Relaxed structures from a DFT study of Fe on Au's site in Au (Fm-3m)

They can include metastable forms and reference structures, such as a clean host or a free molecule. Learned potentials proposed many of the starting structures, and made any amorphous part.

A periodic cell (Au107Fe, net moment 3.1 μB), relaxed in PBEsol:
108
Lattice="0 0 12.2475 12.2475 0 0 0 12.2475 0" pbc="T T T"
Au 0.012 0 0
Au 4.07 0 0
Fe 8.165 0 0
Au 2.041 2.045 0
Au 6.16 2.005 0
Au 10.17 2.005 0
Au 4.091 4.074 0
Au 8.165 4.095 0
Au 12.239 4.074 0
Au 2.041 6.124 0
Au 6.12 6.124 0
Au 10.21 6.124 0
Au 4.091 8.173 0
Au 8.165 8.153 0
Au 12.239 8.173 0
Au 2.041 10.202 0
Au 6.16 10.242 0
Au 10.17 10.242 0
Au 2.041 0 2.045
Au 6.16 0 2.005
Au 10.17 0 2.005
Au 4.091 2.036 2.036
Au 8.165 2.005 2.005
Au 12.239 2.036 2.036
Au 2.041 4.081 2.04
Au 6.129 4.074 2.036
Au 10.201 4.074 2.036
Au 4.084 6.124 2.04
Au 8.165 6.124 2.045
Au 12.246 6.124 2.04
Au 2.041 8.167 2.04
Au 6.129 8.174 2.036
Au 10.201 8.174 2.036
Au 4.091 10.211 2.036
Au 8.165 10.242 2.005
Au 12.239 10.211 2.036
Au 4.091 0 4.074
Au 8.165 0 4.095
Au 12.239 0 4.074
Au 2.041 2.04 4.081
Au 6.129 2.036 4.074
Au 10.201 2.036 4.074
Au 4.085 4.08 4.08
Au 8.165 4.074 4.074
Au 12.245 4.08 4.08
Au 2.041 6.124 4.081
Au 6.125 6.124 4.081
Au 10.205 6.124 4.081
Au 4.085 8.167 4.08
Au 8.165 8.173 4.074
Au 12.245 8.167 4.08
Au 2.041 10.208 4.081
Au 6.129 10.211 4.074
Au 10.201 10.211 4.074
Au 2.041 0 6.124
Au 6.12 0 6.124
Au 10.21 0 6.124
Au 4.084 2.04 6.124
Au 8.165 2.045 6.124
Au 12.246 2.04 6.124
Au 2.041 4.081 6.124
Au 6.125 4.081 6.124
Au 10.205 4.081 6.124
Au 4.084 6.124 6.124
Au 8.165 6.124 6.124
Au 12.246 6.124 6.124
Au 2.041 8.166 6.124
Au 6.125 8.167 6.124
Au 10.205 8.167 6.124
Au 4.084 10.208 6.124
Au 8.165 10.202 6.124
Au 12.246 10.208 6.124
Au 4.091 0 8.173
Au 8.165 0 8.153
Au 12.239 0 8.173
Au 2.041 2.04 8.167
Au 6.129 2.036 8.174
Au 10.201 2.036 8.174
Au 4.085 4.08 8.167
Au 8.165 4.074 8.173
Au 12.245 4.08 8.167
Au 2.041 6.124 8.166
Au 6.125 6.124 8.167
Au 10.205 6.124 8.167
Au 4.085 8.167 8.167
Au 8.165 8.173 8.173
Au 12.245 8.167 8.167
Au 2.041 10.208 8.167
Au 6.129 10.211 8.174
Au 10.201 10.211 8.174
Au 2.041 0 10.202
Au 6.16 0 10.242
Au 10.17 0 10.242
Au 4.091 2.036 10.211
Au 8.165 2.005 10.242
Au 12.239 2.036 10.211
Au 2.041 4.081 10.208
Au 6.129 4.074 10.211
Au 10.201 4.074 10.211
Au 4.084 6.124 10.208
Au 8.165 6.124 10.202
Au 12.246 6.124 10.208
Au 2.041 8.167 10.208
Au 6.129 8.174 10.211
Au 10.201 8.174 10.211
Au 4.091 10.211 10.211
Au 8.165 10.242 10.242
Au 12.239 10.211 10.211

A periodic cell (Au107Fe, net moment 3.1 μB), relaxed in RPBE:
108
Lattice="0 0 12.5939 12.5939 0 0 0 12.5939 0" pbc="T T T"
Au 0.015 0 0
Au 4.183 0 0
Fe 8.396 0 0
Au 2.099 2.104 0
Au 6.338 2.058 0
Au 10.454 2.058 0
Au 4.207 4.189 0
Au 8.396 4.213 0
Au 12.585 4.189 0
Au 2.099 6.297 0
Au 6.292 6.297 0
Au 10.5 6.297 0
Au 4.207 8.405 0
Au 8.396 8.381 0
Au 12.585 8.405 0
Au 2.099 10.49 0
Au 6.338 10.536 0
Au 10.454 10.536 0
Au 2.099 0 2.104
Au 6.338 0 2.058
Au 10.454 0 2.058
Au 4.207 2.094 2.094
Au 8.396 2.058 2.058
Au 12.585 2.094 2.094
Au 2.099 4.197 2.097
Au 6.302 4.189 2.094
Au 10.49 4.189 2.094
Au 4.199 6.297 2.097
Au 8.396 6.297 2.104
Au 12.593 6.297 2.097
Au 2.099 8.397 2.097
Au 6.302 8.405 2.094
Au 10.49 8.405 2.094
Au 4.207 10.5 2.094
Au 8.396 10.536 2.058
Au 12.585 10.5 2.094
Au 4.207 0 4.189
Au 8.396 0 4.213
Au 12.585 0 4.189
Au 2.099 2.097 4.197
Au 6.302 2.094 4.189
Au 10.49 2.094 4.189
Au 4.2 4.196 4.196
Au 8.396 4.189 4.189
Au 12.592 4.196 4.196
Au 2.099 6.297 4.197
Au 6.299 6.297 4.197
Au 10.493 6.297 4.197
Au 4.2 8.398 4.196
Au 8.396 8.405 4.189
Au 12.592 8.398 4.196
Au 2.099 10.497 4.197
Au 6.302 10.5 4.189
Au 10.49 10.5 4.189
Au 2.099 0 6.297
Au 6.292 0 6.297
Au 10.5 0 6.297
Au 4.199 2.097 6.297
Au 8.396 2.104 6.297
Au 12.593 2.097 6.297
Au 2.099 4.197 6.297
Au 6.299 4.197 6.297
Au 10.493 4.197 6.297
Au 4.199 6.297 6.297
Au 8.396 6.297 6.297
Au 12.593 6.297 6.297
Au 2.099 8.397 6.297
Au 6.299 8.397 6.297
Au 10.493 8.397 6.297
Au 4.199 10.497 6.297
Au 8.396 10.49 6.297
Au 12.593 10.497 6.297
Au 4.207 0 8.405
Au 8.396 0 8.381
Au 12.585 0 8.405
Au 2.099 2.097 8.397
Au 6.302 2.094 8.405
Au 10.49 2.094 8.405
Au 4.2 4.196 8.398
Au 8.396 4.189 8.405
Au 12.592 4.196 8.398
Au 2.099 6.297 8.397
Au 6.299 6.297 8.397
Au 10.493 6.297 8.397
Au 4.2 8.398 8.398
Au 8.396 8.405 8.405
Au 12.592 8.398 8.398
Au 2.099 10.497 8.397
Au 6.302 10.5 8.405
Au 10.49 10.5 8.405
Au 2.099 0 10.49
Au 6.338 0 10.536
Au 10.454 0 10.536
Au 4.207 2.094 10.5
Au 8.396 2.058 10.536
Au 12.585 2.094 10.5
Au 2.099 4.197 10.497
Au 6.302 4.189 10.5
Au 10.49 4.189 10.5
Au 4.199 6.297 10.497
Au 8.396 6.297 10.49
Au 12.593 6.297 10.497
Au 2.099 8.397 10.497
Au 6.302 8.405 10.5
Au 10.49 8.405 10.5
Au 4.207 10.5 10.5
Au 8.396 10.536 10.536
Au 12.585 10.5 10.5
